Relaxed surfaces of CoAl (Pm-3m)

Miller indices refer to the conventional cell with roughly a = 2.8 Å. A slab's termination, or an adsorbate's site, needn't be the most stable one. Unless it was free, the lattice is the bulk crystal's, which may come from another functional.

A (110) slab (4 Al and 4 Co atoms), relaxed in RPBE:
8
Lattice="2.8739 0 0 0 4.0644 0 0 0 20.1165" pbc="T T F"
Al 1.437 2.032 6.921
Co 0 0 7.081
Al 1.437 0 9.038
Co 0 2.032 9.058
Co 0 0 11.058
Al 1.437 2.032 11.078
Co 0 2.032 13.035
Al 1.437 0 13.195

A (110) slab with C added as an adsorbate (8 Al, 1 C and 8 Co atoms), relaxed in RPBE with the first 8 atoms held:
17
Lattice="2.8739 4.0644 0 -2.8739 4.0644 0 0 0 20.1165" pbc="T T F"
Al -1.437 2.032 5.671
Al 1.437 2.032 5.671
Co 0 0 5.831
Co 0 4.064 5.831
Co 0 2.032 7.808
Al -1.437 4.064 7.788
Al 1.437 4.064 7.788
Co 0 6.097 7.808
Al -1.437 2.033 9.751
Al 1.437 2.032 9.804
Co 0 0 9.88
Co 0 4.065 9.88
Co -0.057 2.031 11.851
Co 0.057 6.095 11.851
Al -1.437 4.063 11.963
Al 1.437 4.063 11.961
C -1.437 6.095 12.751
